Relaxed structures: R-3m AgScO2(01-12) on Fm-3m PbS(100)

4 cells of AgScO2(01-12) on 5 of PbS(100), with [4-3-11] along [01-3]; the film is strained by +3.9% and +2.9% in the plane and −2.5% along its normal. The learned potential PET-MAD placed the film on the substrate, for up to three pairs of terminations. DFT then relaxed up to 6 Å on each side of the interface, with the rest of the substrate held and the rest of the film rigid, and the same atoms of each slab alone.

The interface (28 Ag, 56 O, 40 Pb, 40 S and 28 Sc atoms), relaxed in r2SCAN+rVV10:
192
Lattice="4.2033 8.4066 0 -8.4066 4.2033 0 0 0 53.76" pbc="T T F"
Pb -2.097 2.104 7.161
S -8.4 4.211 7.207
S -4.197 4.211 7.207
S 0.006 4.211 7.207
Pb -6.3 6.307 7.161
Pb -2.097 6.307 7.161
Pb 2.106 6.307 7.161
S -4.197 8.414 7.207
S 0.006 8.414 7.207
Pb -2.097 10.511 7.161
S -2.096 2.099 9.938
S -6.3 6.302 9.938
S -2.096 6.302 9.938
S 2.107 6.302 9.938
S -2.096 10.505 9.938
Pb -4.201 4.201 9.982
Pb 0.003 4.201 9.982
Pb -4.201 8.404 9.982
Pb 0.003 8.404 9.982
Pb -4.201 12.607 9.982
S 0 0 13.091
Pb -2.102 2.102 13.091
S -4.203 4.203 13.091
S 0 4.203 13.091
Pb -6.305 6.305 13.091
Pb -2.102 6.305 13.091
Pb 2.102 6.305 13.091
S -4.203 8.407 13.091
S 0 8.407 13.091
Pb -2.102 10.508 13.091
Pb 0 0 16.063
S -2.102 2.102 16.063
Pb -4.203 4.203 16.063
Pb 0 4.203 16.063
S -6.305 6.305 16.063
S -2.102 6.305 16.063
S 2.102 6.305 16.063
Pb -4.203 8.407 16.063
Pb 0 8.407 16.063
S -2.102 10.508 16.063
S 0 0 19.036
Pb -2.102 2.102 19.036
S -4.203 4.203 19.036
S 0 4.203 19.036
Pb -6.305 6.305 19.036
Pb -2.102 6.305 19.036
Pb 2.102 6.305 19.036
S -4.203 8.407 19.036
S 0 8.407 19.036
Pb -2.102 10.508 19.036
Pb 0 0 22.008
S -2.102 2.102 22.008
Pb -4.203 4.203 22.008
Pb 0 4.203 22.008
S -6.305 6.305 22.008
S -2.102 6.305 22.008
S 2.102 6.305 22.008
Pb -4.203 8.407 22.008
Pb 0 8.407 22.008
S -2.102 10.508 22.008
S 4.193 8.39 24.92
Pb -2.075 2.059 25.006
S -0.007 4.179 25.043
Pb -2.076 6.249 25.038
Pb -2.097 10.515 24.998
S -4.203 4.177 25.101
Pb -6.354 6.329 25.066
Pb 2.095 6.33 25.084
S -4.218 8.42 25.126
S 0.012 8.37 25.113
S -2.092 6.16 27.806
S -1.978 10.456 27.778
Pb 0.057 0.119 27.948
Pb -4.343 4.219 27.856
S -6.214 6.331 27.92
Pb -0.089 8.331 27.947
Pb -4.213 8.569 27.852
S -2.126 1.975 27.972
Pb -0.196 4.139 28.107
S 2.258 6.348 28.153
O -0.189 0.501 30.345
O -1.182 3.778 30.459
O -3.384 10.013 30.556
Sc -1.824 1.795 30.789
Ag -6.635 5.412 30.836
O -2.224 6.942 30.774
Sc 3.362 6.94 30.841
Ag -1.411 10.696 30.84
Sc -2.788 5.011 30.966
Ag -0.32 7.583 31.017
Ag 0.72 4.339 31.062
Sc -3.845 8.1 31.062
O -3.624 2.955 31.224
O -4.652 6.07 31.283
O 1.622 8.221 31.252
O -5.735 9.158 31.336
O -1.652 1.841 32.852
O -4.835 11.285 32.886
O -2.707 4.962 32.971
O -3.769 8.135 33.053
Sc -3.43 2.975 33.333
Sc 1.868 8.272 33.347
Ag 0.273 2.448 33.403
Sc -4.515 6.114 33.378
Sc -5.537 9.309 33.395
Ag -2.885 11.924 33.36
Ag -0.776 5.627 33.47
Ag -1.818 8.789 33.479
O -5.152 4.151 33.87
O 1.165 6.29 33.877
O -6.21 7.308 33.885
O 0.135 9.427 33.867
O -3.08 3.114 35.416
O -4.131 6.266 35.416
O 2.174 8.368 35.416
O -5.182 9.419 35.416
Sc -4.798 4.269 35.95
Sc 1.507 6.371 35.95
Sc -5.849 7.422 35.95
Sc 0.456 9.524 35.95
Ag -0.071 0.592 35.95
Ag -1.122 3.744 35.95
Ag -2.172 6.897 35.95
Ag -3.223 10.05 35.95
O 0.837 4.373 36.483
O -6.518 5.423 36.483
O -0.213 7.525 36.483
O -1.264 10.678 36.483
O -4.379 4.433 38.005
O 1.926 6.534 38.005
O -5.43 7.585 38.005
O 0.875 9.687 38.005
Ag -1.369 1.911 38.539
Sc 1.259 4.537 38.538
Ag -2.42 5.063 38.539
Sc -6.096 5.588 38.538
Sc 0.209 7.689 38.538
Ag -3.471 8.216 38.539
Sc -0.842 10.842 38.538
Ag -4.522 11.368 38.539
O 0.59 2.539 39.072
O -6.766 3.59 39.072
O -0.461 5.691 39.072
O -1.512 8.844 39.072
O -4.627 2.599 40.593
O 1.678 4.7 40.593
O -5.678 5.751 40.593
O 0.627 7.853 40.593
Sc 1.012 2.703 41.127
Ag -2.668 3.229 41.127
Sc -6.344 3.754 41.127
Sc -0.039 5.856 41.127
Ag -3.719 6.382 41.127
Ag 2.586 8.483 41.127
Sc -1.09 9.008 41.127
Ag -4.77 9.534 41.127
O 0.342 0.705 41.66
O -0.709 3.857 41.66
O -1.76 7.01 41.66
O -2.811 10.162 41.66
O 1.339 2.8 43.199
O -6.016 3.851 43.199
O 0.288 5.953 43.199
O -0.762 9.105 43.199
Ag -4.077 4.494 43.641
Ag 2.227 6.596 43.641
Ag -5.128 7.646 43.641
Ag 1.177 9.748 43.641
Sc -0.354 3.988 43.719
Sc -7.709 5.039 43.719
Sc -1.405 7.141 43.719
Sc -2.455 10.293 43.719
O -1.086 1.989 44.123
O -2.137 5.141 44.123
O -3.188 8.294 44.123
O -4.239 11.446 44.123
O -0.17 4.045 45.808
O -7.526 5.096 45.808
O -1.221 7.198 45.808
O -2.272 10.351 45.808
Sc -1.009 2.017 46.126
Ag -4.501 2.603 46.141
Ag 1.804 4.705 46.141
Sc -2.06 5.169 46.126
Ag -5.552 5.756 46.141
Ag 0.753 7.857 46.141
Sc -3.111 8.322 46.126
Sc -4.162 11.474 46.126
O -2.574 3.245 46.572
O -3.625 6.397 46.572
O 2.68 8.499 46.572
O -4.675 9.55 46.572

The strained slab of R-3m AgScO2(01-12) alone (28 Ag, 56 O and 28 Sc atoms), relaxed in r2SCAN+rVV10:
112
Lattice="4.2033 8.4066 0 -8.4066 4.2033 0 0 0 30.24" pbc="T T F"
O -0.171 0.555 7.087
O -1.222 3.708 7.087
O -2.274 6.859 7.086
O -3.325 10.012 7.087
Sc -1.734 1.786 7.532
Ag 0.704 4.351 7.521
Sc -2.786 4.938 7.532
Ag -6.652 5.401 7.521
Sc 3.52 7.04 7.532
Ag -0.347 7.503 7.52
Sc -3.836 8.091 7.532
Ag -1.397 10.654 7.521
O -3.626 2.903 7.851
O -4.677 6.055 7.851
O 1.628 8.158 7.851
O -5.727 9.209 7.851
O -1.658 1.808 9.536
O -2.709 4.961 9.535
O -3.76 8.113 9.535
O -4.811 11.267 9.535
Sc -3.443 2.966 9.938
Sc -4.493 6.119 9.939
Sc 1.811 8.221 9.939
Sc -5.544 9.272 9.939
Ag 0.282 2.449 10.027
Ag -0.769 5.599 10.027
Ag -1.82 8.752 10.027
Ag -2.871 11.907 10.028
O -5.137 4.151 10.461
O 1.169 6.252 10.461
O -6.187 7.303 10.462
O 0.117 9.405 10.461
O -3.087 3.095 11.998
O -4.138 6.247 11.998
O 2.167 8.349 11.998
O -5.189 9.4 11.998
Ag -0.077 0.573 12.532
Ag -1.128 3.725 12.532
Sc -4.804 4.25 12.532
Sc 1.5 6.352 12.532
Ag -2.179 6.878 12.532
Sc -5.855 7.403 12.532
Sc 0.45 9.505 12.532
Ag -3.23 10.03 12.532
O 0.831 4.354 13.065
O -6.525 5.404 13.065
O -0.22 7.506 13.065
O -1.271 10.659 13.065
O -4.386 4.414 14.587
O 1.919 6.515 14.587
O -5.436 7.566 14.587
O 0.868 9.668 14.587
Ag -1.376 1.892 15.121
Sc 1.253 4.518 15.12
Ag -2.427 5.044 15.121
Sc -6.103 5.569 15.12
Sc 0.202 7.67 15.12
Ag -3.478 8.197 15.121
Sc -0.849 10.823 15.12
Ag -4.529 11.349 15.121
O 0.583 2.52 15.654
O -6.773 3.57 15.654
O -0.468 5.672 15.654
O -1.519 8.825 15.654
O -4.633 2.58 17.175
O 1.671 4.681 17.175
O -5.684 5.732 17.175
O 0.621 7.834 17.175
Sc 1.005 2.684 17.709
Ag -2.675 3.21 17.709
Sc -6.351 3.735 17.709
Sc -0.046 5.837 17.709
Ag -3.725 6.363 17.709
Ag 2.58 8.464 17.709
Sc -1.097 8.989 17.709
Ag -4.776 9.515 17.709
O 0.335 0.686 18.242
O -0.715 3.838 18.242
O -1.766 6.991 18.242
O -2.817 10.143 18.242
O 1.333 2.781 19.781
O -6.023 3.832 19.781
O 0.282 5.934 19.781
O -0.769 9.086 19.781
Ag -4.084 4.475 20.223
Ag 2.221 6.577 20.223
Ag -5.135 7.627 20.223
Ag 1.17 9.729 20.223
Sc -0.36 3.969 20.301
Sc -7.716 5.02 20.301
Sc -1.411 7.122 20.301
Sc -2.462 10.274 20.301
O -1.093 1.97 20.705
O -2.144 5.122 20.705
O -3.195 8.275 20.705
O -4.246 11.427 20.705
O -0.177 4.027 22.39
O -7.532 5.077 22.39
O -1.228 7.179 22.39
O -2.278 10.332 22.39
Sc -1.016 1.998 22.708
Ag -4.508 2.584 22.723
Ag 1.797 4.686 22.723
Sc -2.067 5.15 22.708
Ag -5.558 5.737 22.723
Ag 0.747 7.838 22.723
Sc -3.118 8.303 22.708
Sc -4.168 11.455 22.708
O -2.58 3.226 23.154
O -3.631 6.378 23.154
O 2.674 8.48 23.154
O -4.682 9.531 23.154
